Relaxed structures: P21/c GeS2(001) on Pnma BaH2(001)

1 cell of GeS2(001) on 4 of BaH2(001), with [100] along [100]; the film is strained by +2.4% and +0.4% in the plane and −0.2% along its normal. The learned potential PET-MAD placed the film on the substrate, for up to three pairs of terminations. DFT then relaxed up to 6 Å on each side of the interface, with the rest of the substrate held and the rest of the film rigid, and the same atoms of each slab alone.

The interface (40 Ba, 32 Ge, 80 H and 64 S atoms), relaxed in r2SCAN+rVV10:
216
Lattice="0 6.7464 0 -16.5093 0 0 0 0 53.76" pbc="T T F"
H -15.464 6.551 6.702
H -11.336 6.551 6.702
H -7.209 6.551 6.702
H -3.082 6.551 6.702
Ba -13.408 5.079 6.925
Ba -9.281 5.079 6.925
Ba -5.153 5.079 6.925
Ba -1.026 5.079 6.925
H -13.411 2.511 7.127
H -9.284 2.511 7.127
H -5.156 2.511 7.127
H -1.029 2.511 7.127
H -15.475 4.31 8.286
H -11.348 4.31 8.286
H -7.22 4.31 8.286
H -3.093 4.31 8.286
Ba -15.475 1.731 8.581
Ba -11.348 1.731 8.581
Ba -7.221 1.731 8.581
Ba -3.093 1.731 8.581
H -13.417 6.496 9.186
H -9.29 6.496 9.186
H -5.162 6.496 9.186
H -1.035 6.496 9.186
H -13.417 3.169 10.228
H -9.289 3.169 10.228
H -5.162 3.169 10.228
H -1.035 3.169 10.228
Ba -15.476 5.122 10.751
Ba -11.349 5.122 10.751
Ba -7.222 5.122 10.751
Ba -3.094 5.122 10.751
H -15.478 0.974 11.095
H -11.351 0.974 11.095
H -7.223 0.974 11.095
H -3.096 0.974 11.095
H -13.414 5.764 12.174
H -9.287 5.764 12.174
H -5.159 5.764 12.174
H -1.032 5.764 12.174
Ba -13.414 1.619 12.518
Ba -9.287 1.619 12.518
Ba -5.159 1.619 12.518
Ba -1.032 1.619 12.518
H -15.477 3.572 13.051
H -11.35 3.572 13.051
H -7.223 3.572 13.051
H -3.095 3.572 13.051
H -15.477 0.199 14.113
H -11.35 0.199 14.113
H -7.223 0.199 14.113
H -3.095 0.199 14.113
Ba -13.414 4.992 14.646
Ba -9.287 4.992 14.646
Ba -5.159 4.992 14.646
Ba -1.032 4.992 14.646
H -13.414 2.391 14.99
H -9.287 2.391 14.99
H -5.159 2.391 14.99
H -1.032 2.391 14.99
H -15.477 4.355 16.087
H -11.35 4.355 16.087
H -7.223 4.355 16.087
H -3.095 4.355 16.087
Ba -15.477 1.754 16.432
Ba -11.35 1.754 16.432
Ba -7.223 1.754 16.432
Ba -3.095 1.754 16.432
H -13.414 6.548 16.965
H -9.287 6.548 16.965
H -5.159 6.548 16.965
H -1.032 6.548 16.965
H -13.414 3.174 18.026
H -9.287 3.174 18.026
H -5.159 3.174 18.026
H -1.032 3.174 18.026
Ba -15.477 5.127 18.559
Ba -11.35 5.127 18.559
Ba -7.223 5.127 18.559
Ba -3.095 5.127 18.559
H -15.477 0.982 18.903
H -11.35 0.982 18.903
H -7.223 0.982 18.903
H -3.095 0.982 18.903
H -13.408 5.75 20.013
H -9.286 5.74 20.038
H -5.166 5.741 20.008
H -1.029 5.733 20.003
Ba -9.297 1.634 20.335
Ba -5.157 1.622 20.323
Ba -1.011 1.603 20.316
Ba -13.428 1.615 20.356
H -3.067 3.527 20.907
H -15.471 3.584 20.865
H -11.368 3.561 20.919
H -7.233 3.562 20.943
H -3.07 0.181 21.797
H -15.48 0.142 21.893
H -11.337 0.228 21.889
H -7.253 0.256 21.891
Ba -13.422 4.986 22.499
Ba -5.145 5.039 22.504
Ba -1.011 4.96 22.486
Ba -9.296 5.061 22.556
H -13.547 2.434 22.835
H -9.334 2.44 22.815
H -0.878 2.405 22.776
H -5.13 2.458 22.776
H -3.088 4.243 23.874
H -11.356 4.316 23.936
Ba -2.995 1.679 24.018
H -7.197 4.369 24.021
Ba -7.215 1.783 24.106
H -13.399 0.103 24.237
Ba -11.443 1.742 24.151
H -1.054 0.022 24.307
H -5.122 0.28 24.309
Ba -15.503 1.453 24.27
H -15.464 4.231 24.486
H -9.344 0.27 24.693
S -0.974 3.72 26.121
S -13.684 3.176 26.405
S -4.831 5.687 26.39
S -4.957 2.364 26.49
S -11.545 6.157 26.627
S -8.041 6.643 26.616
Ge -15.581 4.12 27.195
S -10.319 2.713 27.41
S -15.166 6.307 27.417
Ge -9.888 0.504 27.683
Ge -4.355 0.624 27.763
Ge -4.933 4.073 27.942
S -2.148 0.682 28.107
Ge -1.66 2.878 28.146
Ge -12.41 2.856 28.233
Ge -13.081 6.206 28.235
Ge -7.307 6.218 28.733
S -6.87 4.043 29.054
S -16.204 3.184 29.163
S -3.208 3.957 29.34
S -5.545 0.593 29.631
S -12.829 1.174 29.624
S -12.783 4.516 29.658
S -9.237 6.707 29.755
S -1.699 2.17 32.001
S -1.716 5.58 31.971
S -5.356 3.505 32.078
S -14.777 0.193 32.255
S -8.952 2.829 32.298
S -11.207 6.184 32.456
Ge -7.218 3.915 33.234
S -7.638 6.116 33.179
S -12.454 2.753 33.337
Ge -2.099 0.483 33.406
Ge -12.902 0.558 33.413
Ge -1.435 3.882 33.382
Ge -4.648 2.711 34.049
Ge -10.339 2.781 34.039
S -4.21 0.515 34.127
Ge -9.685 6.139 34.07
Ge -15.48 6.105 34.217
S -15.897 3.905 34.272
S -2.957 3.852 34.997
S -0.716 0.436 35.15
S -6.519 3.104 35.208
S -13.616 6.5 35.38
S -9.955 1.099 35.454
S -9.959 4.429 35.475
S -4.39 2.091 37.711
S -4.392 5.508 37.693
S -0.732 3.435 37.791
S -7.832 0.086 37.96
S -13.64 2.753 38.011
S -11.39 6.089 38.164
S -14.956 6.032 38.896
S -10.147 2.679 39.039
Ge -15.379 3.833 38.952
Ge -4.007 0.411 39.126
Ge -9.703 0.484 39.118
Ge -4.67 3.796 39.094
S -1.891 0.437 39.833
Ge -1.447 2.633 39.758
Ge -12.258 2.703 39.754
Ge -12.908 6.053 39.784
Ge -7.135 6.024 39.933
S -6.717 3.824 39.989
S -3.146 3.758 40.705
S -5.399 0.369 40.862
S -16.079 3.002 40.915
S -8.995 6.436 41.091
S -12.647 1.018 41.166
S -12.637 4.35 41.193
S -1.772 2.053 43.426
S -1.77 5.448 43.401
S -5.41 3.351 43.534
S -14.782 0.009 43.681
S -8.988 2.585 43.819
S -11.238 5.944 43.946
Ge -7.264 3.707 44.718
S -7.704 5.895 44.675
Ge -2.132 0.36 44.824
S -12.461 2.534 44.814
Ge -1.497 3.753 44.816
Ge -12.924 0.353 44.866
Ge -4.665 2.568 45.496
S -4.228 0.381 45.558
Ge -10.366 2.539 45.566
Ge -15.524 5.941 45.628
Ge -9.741 5.912 45.581
S -15.953 3.753 45.669
S -0.721 0.327 46.542
S -3 3.731 46.453
S -6.528 2.902 46.673
S -13.672 6.295 46.819
S -9.988 0.861 46.981
S -10.03 4.211 46.984

The strained slab of P21/c GeS2(001) alone (32 Ge and 64 S atoms), relaxed in r2SCAN+rVV10:
96
Lattice="0 6.7464 0 -16.5093 0 0 0 0 34.56" pbc="T T F"
S -4.414 2.35 6.88
S -4.374 5.745 6.878
S -0.742 3.663 7.053
S -7.881 0.308 7.179
S -13.696 2.877 7.323
S -11.416 6.233 7.399
Ge -15.398 4.015 8.242
S -14.966 6.201 8.198
Ge -4.042 0.671 8.296
S -10.181 2.83 8.286
Ge -4.664 4.043 8.28
Ge -9.746 0.643 8.354
Ge -12.274 2.849 9.033
Ge -1.487 2.859 9.006
Ge -12.911 6.203 9.046
S -1.95 0.677 9.061
Ge -7.146 6.248 9.134
S -6.705 4.06 9.174
S -3.174 4.014 9.922
S -5.426 0.623 10.039
S -16.139 3.206 10.193
S -9 6.604 10.316
S -12.617 1.155 10.434
S -12.621 4.508 10.456
S -1.748 2.193 12.699
S -1.765 5.602 12.669
S -5.404 3.528 12.776
S -14.826 0.215 12.953
S -9.001 2.852 12.996
S -11.255 6.207 13.155
Ge -7.267 3.937 13.932
S -7.687 6.138 13.877
S -12.503 2.775 14.035
Ge -2.148 0.506 14.104
Ge -12.951 0.581 14.111
Ge -1.484 3.904 14.08
Ge -4.697 2.733 14.747
Ge -10.388 2.804 14.737
S -4.258 0.538 14.825
Ge -9.734 6.161 14.768
Ge -15.528 6.128 14.915
S -15.945 3.927 14.97
S -3.006 3.874 15.695
S -0.764 0.459 15.848
S -6.568 3.126 15.906
S -13.665 6.523 16.078
S -10.004 1.122 16.152
S -10.008 4.452 16.173
S -4.439 2.114 18.41
S -4.44 5.53 18.391
S -0.78 3.458 18.489
S -7.881 0.109 18.658
S -13.689 2.776 18.709
S -11.439 6.112 18.862
Ge -15.427 3.856 19.649
S -15.004 6.054 19.594
S -10.195 2.702 19.737
Ge -4.056 0.433 19.824
Ge -9.752 0.507 19.816
Ge -4.719 3.818 19.792
S -1.94 0.459 20.53
Ge -12.306 2.725 20.452
Ge -1.496 2.656 20.456
Ge -12.957 6.076 20.482
Ge -7.184 6.047 20.631
S -6.766 3.847 20.687
S -3.195 3.78 21.403
S -5.447 0.392 21.56
S -16.128 3.024 21.613
S -9.044 6.458 21.789
S -12.696 1.041 21.863
S -12.686 4.373 21.891
S -1.821 2.076 24.124
S -1.819 5.471 24.099
S -5.459 3.374 24.232
S -14.831 0.031 24.379
S -9.037 2.608 24.517
S -11.287 5.967 24.644
Ge -7.313 3.73 25.416
S -7.753 5.917 25.373
Ge -2.181 0.382 25.522
S -12.51 2.556 25.512
Ge -1.546 3.776 25.514
Ge -12.973 0.375 25.564
Ge -4.714 2.591 26.194
S -4.277 0.403 26.256
Ge -10.415 2.561 26.264
Ge -9.79 5.934 26.279
Ge -15.573 5.963 26.326
S -16.001 3.775 26.367
S -0.77 0.35 27.24
S -3.049 3.754 27.151
S -6.577 2.925 27.371
S -13.721 6.318 27.517
S -10.037 0.883 27.679
S -10.078 4.234 27.682
